ScHTeSe (Cmc21)

ScHTeSe was built from ScHSSe (Cmc21; itself a constructed crystal) by replacing S by Te.

Method
The geometry is from HSE06+D3 (VASP, 520 eV cutoff) under symmetry constraints. Values from r2SCAN+D3(BJ) (VASP) follow a separate relaxation.

Computing times, on virtual CPUs of a shared Intel Xeon server
Method | k-points | One run
HSE06+D3 (VASP) | 4×3×4 | 6.9 min on 16 CPUs
r2SCAN+D3(BJ) (VASP) | 6×4×6 | 4.1 min on 1 CPU
r2SCAN+rVV10 (VASP) | 6×4×6 | 7.1 min on 1 CPU
r2SCAN0 (VASP) | 3×3×3 | 3.3 min on 6 CPUs
RPA@r2SCAN (VASP) | n/a | 2.8 h on 16 CPUs
One run is the wall time to compute the 8-atom cell from scratch, at fixed geometry with those k-points, plus any analysis of its bands, orbitals and charges, which differs between methods. Semilocal runs correct the energies, forces and stresses of HSE06+D3 (VASP) for a coarse k-mesh, and a single run's time leaves them out. The RPA's time for a cell covers about twenty starts of its program, on the primitive cell and several k-meshes, which count as one run.

The cell's proportions changed by 26% as it relaxed. Spin-orbit coupling is left out of the properties listed below, though the crystal holds Te. HSE06+D3 (VASP): In tests on layered crystals, this functional mostly had a layer's own lattice within 1%, but put the layers 2 to 3% too far apart. The HSE06+D3 k-mesh is coarse, which can put its gap about 0.05 eV off.

Properties
Band gap (eV): HSE06+D3 gives 0.89, r2SCAN+D3(BJ) gives 0.43
Formation energy (eV/atom): r2SCAN+D3(BJ) gives −0.995
Volume per atom (Å³): HSE06+D3 gives 24.42, r2SCAN+D3(BJ) gives 23.66
Harmonic-mean electron mass (m_e): HSE06+D3 gives 0.600, r2SCAN+D3(BJ) gives 0.574

In HSE06+D3 the gap is indirect; the valence edge is mainly Te p. r2SCAN0 typically makes a semiconductor's gap 0.7 eV too wide. The hybrid r2SCAN0 in the program VASP disagrees on the band gap, giving 1.80 eV. AK13 in the program VASP disagrees on the harmonic-mean electron mass, giving 0.872 m_e.

Stability
At 0 K, the machine-learned potential MACE-MPA-0+D3(BJ) finds almost no stiffness against one strain. The RPA's numerical error is about 5 meV per atom in a crystal with a clear gap and 15 in one without, or at times three times that, so it doesn't resolve smaller differences. In RPA@r2SCAN (VASP), at the HSE06+D3 geometry, this crystal's formation energy from the elements is −0.952 eV/atom.

Structure
data_ScHTeSe
_symmetry_space_group_name_H-M 'Cmc21'
_symmetry_Int_Tables_number 36
_cell_length_a 4.024
_cell_length_b 16.728
_cell_length_c 5.805
_cell_angle_alpha 90
_cell_angle_beta 90
_cell_angle_gamma 90
loop_
_atom_site_label
_atom_site_fract_x
_atom_site_fract_y
_atom_site_fract_z
H1 0 0.5458 0.2137
Te1 0 0.1849 0.5083
Sc1 0 0.1865 0.011
Se1 0 0.4219 0.4773